Relaxed structures: Cs6TeSO8F2

Biaxial strain was applied to Cs6TeSO8F2 in the (111) plane. Positive strain is tensile. The atoms and the rest of the lattice relaxed, so that the only stress is the imposed one.

Cs6TeSO8F2 (F-43m), -3% biaxial strain in the (111) plane, relaxed in HSE06 (VASP):
{"group": "R3m", "cell": {"a": 8.376, "c": 21.651}, "sites": [["Cs", "9b", 0.1674, 0.3349, 0.3348], ["Cs", "9b", 0.1677, 0.3354, 0.8353], ["F", "3a", 0, 0, 0.2499], ["F", "3a", 0, 0, 0.7499], ["O", "3a", 0, 0, 0.0678], ["O", "3a", 0, 0, 0.5825], ["O", "9b", 0.0958, 0.1916, 0.9766], ["O", "9b", 0.0996, 0.5498, 0.1371], ["S", "3a", 0, 0, 0.9996], ["Te", "3a", 0, 0, 0.499]]}

Cs6TeSO8F2 (F-43m), -3% biaxial strain in the (111) plane, relaxed in PBEsol (GPAW):
{"group": "R3m", "cell": {"a": 8.25, "c": 21.37}, "sites": [["Cs", "9b", 0.1677, 0.3355, 0.3348], ["Cs", "9b", 0.1685, 0.337, 0.8361], ["F", "3a", 0, 0, 0.2511], ["F", "3a", 0, 0, 0.7509], ["O", "3a", 0, 0, 0.0694], ["O", "3a", 0, 0, 0.5837], ["O", "9b", 0.0946, 0.5473, 0.1358], ["O", "9b", 0.0988, 0.1975, 0.9756], ["S", "3a", 0, 0, 0.9993], ["Te", "3a", 0, 0, 0.4985]]}

Cs6TeSO8F2 (F-43m), -3% biaxial strain in the (111) plane, relaxed in r2SCAN (VASP):
{"group": "R3m", "cell": {"a": 8.325, "c": 21.573}, "sites": [["Cs", "9b", 0.1678, 0.3356, 0.3349], ["Cs", "9b", 0.1683, 0.3367, 0.8363], ["F", "3a", 0, 0, 0.2515], ["F", "3a", 0, 0, 0.7515], ["O", "3a", 0, 0, 0.068], ["O", "3a", 0, 0, 0.5827], ["O", "9b", 0.0968, 0.5484, 0.136], ["O", "9b", 0.097, 0.194, 0.9759], ["S", "3a", 0, 0, 0.9991], ["Te", "3a", 0, 0, 0.4983]]}

Cs6TeSO8F2 (F-43m), -1.5% biaxial strain in the (111) plane, relaxed in HSE06 (VASP):
{"group": "R3m", "cell": {"a": 8.505, "c": 21.402}, "sites": [["Cs", "9b", 0.167, 0.3341, 0.3341], ["Cs", "9b", 0.1671, 0.3342, 0.8342], ["F", "3a", 0, 0, 0.2497], ["F", "3a", 0, 0, 0.7496], ["O", "3a", 0, 0, 0.0689], ["O", "3a", 0, 0, 0.5841], ["O", "9b", 0.0945, 0.189, 0.9768], ["O", "9b", 0.1024, 0.5512, 0.1377], ["S", "3a", 0, 0, 0.9999], ["Te", "3a", 0, 0, 0.4996]]}

Cs6TeSO8F2 (F-43m), -1.5% biaxial strain in the (111) plane, relaxed in PBEsol (GPAW):
{"group": "R3m", "cell": {"a": 8.378, "c": 21.097}, "sites": [["Cs", "9b", 0.1669, 0.3338, 0.334], ["Cs", "9b", 0.1677, 0.3355, 0.8347], ["F", "3a", 0, 0, 0.2502], ["F", "3a", 0, 0, 0.7501], ["O", "3a", 0, 0, 0.0708], ["O", "3a", 0, 0, 0.5857], ["O", "9b", 0.0974, 0.5487, 0.1368], ["O", "9b", 0.0974, 0.1948, 0.9759], ["S", "3a", 0, 0, 0.9997], ["Te", "3a", 0, 0, 0.4994]]}

Cs6TeSO8F2 (F-43m), -1.5% biaxial strain in the (111) plane, relaxed in r2SCAN (VASP):
{"group": "R3m", "cell": {"a": 8.454, "c": 21.293}, "sites": [["Cs", "9b", 0.1669, 0.3339, 0.334], ["Cs", "9b", 0.1677, 0.3354, 0.8348], ["F", "3a", 0, 0, 0.2505], ["F", "3a", 0, 0, 0.7504], ["O", "3a", 0, 0, 0.0694], ["O", "3a", 0, 0, 0.5847], ["O", "9b", 0.0957, 0.1913, 0.9762], ["O", "9b", 0.0997, 0.5498, 0.137], ["S", "3a", 0, 0, 0.9996], ["Te", "3a", 0, 0, 0.4993]]}

Cs6TeSO8F2 (F-43m), +1.5% biaxial strain in the (111) plane, relaxed in HSE06 (VASP):
{"group": "R3m", "cell": {"a": 8.764, "c": 20.904}, "sites": [["Cs", "9b", 0.0001, 0.5, 0.9994], ["Cs", "9b", 0.0014, 0.5007, 0.4992], ["F", "3a", 0, 0, 0.2509], ["F", "3a", 0, 0, 0.7509], ["O", "3a", 0, 0, 0.0707], ["O", "3a", 0, 0, 0.5868], ["O", "9b", 0.0919, 0.1837, 0.9765], ["O", "9b", 0.108, 0.554, 0.1384], ["S", "3a", 0, 0, 0], ["Te", "3a", 0, 0, 0.5002]]}

Cs6TeSO8F2 (F-43m), +1.5% biaxial strain in the (111) plane, relaxed in PBEsol (GPAW):
{"group": "R3m", "cell": {"a": 8.633, "c": 20.576}, "sites": [["Cs", "9b", 0.0008, 0.5004, 0.4992], ["Cs", "9b", 0.0014, 0.5007, 0.999], ["F", "3a", 0, 0, 0.2505], ["F", "3a", 0, 0, 0.7505], ["O", "3a", 0, 0, 0.0731], ["O", "3a", 0, 0, 0.589], ["O", "9b", 0.0947, 0.1895, 0.9759], ["O", "9b", 0.1029, 0.5515, 0.138], ["S", "3a", 0, 0, 0.0002], ["Te", "3a", 0, 0, 0.5004]]}

Cs6TeSO8F2 (F-43m), +1.5% biaxial strain in the (111) plane, relaxed in r2SCAN (VASP):
{"group": "R3m", "cell": {"a": 8.711, "c": 20.76}, "sites": [["Cs", "9b", 0.0007, 0.5003, 0.4991], ["Cs", "9b", 0.0014, 0.5007, 0.999], ["F", "3a", 0, 0, 0.2501], ["F", "3a", 0, 0, 0.7501], ["O", "3a", 0, 0, 0.0719], ["O", "3a", 0, 0, 0.5882], ["O", "9b", 0.093, 0.1861, 0.9765], ["O", "9b", 0.1052, 0.5526, 0.1383], ["S", "3a", 0, 0, 0.0003], ["Te", "3a", 0, 0, 0.5005]]}

Cs6TeSO8F2 (F-43m), +3% biaxial strain in the (111) plane, relaxed in HSE06 (VASP):
{"group": "R3m", "cell": {"a": 8.894, "c": 20.669}, "sites": [["Cs", "9b", 0.0003, 0.5001, 0.9988], ["Cs", "9b", 0.0027, 0.5013, 0.4987], ["F", "3a", 0, 0, 0.2522], ["F", "3a", 0, 0, 0.752], ["O", "3a", 0, 0, 0.0714], ["O", "3a", 0, 0, 0.5879], ["O", "9b", 0.0906, 0.1811, 0.9761], ["O", "9b", 0.1108, 0.5554, 0.1385], ["S", "3a", 0, 0, 0.9999], ["Te", "3a", 0, 0, 0.5003]]}

Cs6TeSO8F2 (F-43m), +3% biaxial strain in the (111) plane, relaxed in PBEsol (GPAW):
{"group": "R3m", "cell": {"a": 8.76, "c": 20.326}, "sites": [["Cs", "9b", 0.0021, 0.501, 0.9982], ["Cs", "9b", 0.0022, 0.5011, 0.4983], ["F", "3a", 0, 0, 0.2515], ["F", "3a", 0, 0, 0.7515], ["O", "3a", 0, 0, 0.0741], ["O", "3a", 0, 0, 0.5904], ["O", "9b", 0.0934, 0.1869, 0.9757], ["O", "9b", 0.1057, 0.5529, 0.1383], ["S", "3a", 0, 0, 0.0002], ["Te", "3a", 0, 0, 0.5007]]}

Cs6TeSO8F2 (F-43m), +3% biaxial strain in the (111) plane, relaxed in r2SCAN (VASP):
{"group": "R3m", "cell": {"a": 8.84, "c": 20.505}, "sites": [["Cs", "9b", 0.0019, 0.5009, 0.4982], ["Cs", "9b", 0.0019, 0.5009, 0.9982], ["F", "3a", 0, 0, 0.2508], ["F", "3a", 0, 0, 0.7508], ["O", "3a", 0, 0, 0.073], ["O", "3a", 0, 0, 0.5896], ["O", "9b", 0.0918, 0.1835, 0.9764], ["O", "9b", 0.1079, 0.554, 0.1387], ["S", "3a", 0, 0, 0.0004], ["Te", "3a", 0, 0, 0.5008]]}

Cs6TeSO8F2 (F-43m), +3% biaxial strain in the (111) plane, other dimensions held, relaxed in HSE06 (VASP):
{"group": "R3m", "cell": {"a": 8.894, "c": 21.15}, "sites": [["Cs", "9b", 0.0024, 0.5012, 0.4993], ["Cs", "9b", 0.167, 0.3341, 0.333], ["F", "3a", 0, 0, 0.2516], ["F", "3a", 0, 0, 0.7514], ["O", "3a", 0, 0, 0.0696], ["O", "3a", 0, 0, 0.5858], ["O", "9b", 0.0906, 0.1812, 0.9764], ["O", "9b", 0.111, 0.5555, 0.1386], ["S", "3a", 0, 0, 0.9997], ["Te", "3a", 0, 0, 0.5001]]}

Cs6TeSO8F2 (F-43m), +3% biaxial strain in the (111) plane, other dimensions held, relaxed in PBEsol (GPAW):
{"group": "R3m", "cell": {"a": 8.76, "c": 20.834}, "sites": [["Cs", "9b", 0.0005, 0.5002, 0.9993], ["Cs", "9b", 0.0018, 0.5009, 0.4992], ["F", "3a", 0, 0, 0.2512], ["F", "3a", 0, 0, 0.7511], ["O", "3a", 0, 0, 0.072], ["O", "3a", 0, 0, 0.5879], ["O", "9b", 0.0934, 0.1869, 0.9759], ["O", "9b", 0.1059, 0.553, 0.1382], ["S", "3a", 0, 0, 0.9999], ["Te", "3a", 0, 0, 0.5003]]}

Cs6TeSO8F2 (F-43m), +3% biaxial strain in the (111) plane, other dimensions held, relaxed in r2SCAN (VASP):
{"group": "R3m", "cell": {"a": 8.84, "c": 21.022}, "sites": [["Cs", "9b", 0.0004, 0.5002, 0.9993], ["Cs", "9b", 0.0015, 0.5007, 0.4991], ["F", "3a", 0, 0, 0.2507], ["F", "3a", 0, 0, 0.7506], ["O", "3a", 0, 0, 0.0709], ["O", "3a", 0, 0, 0.5871], ["O", "9b", 0.0918, 0.1835, 0.9765], ["O", "9b", 0.1081, 0.554, 0.1385], ["S", "3a", 0, 0, 0.0001], ["Te", "3a", 0, 0, 0.5004]]}
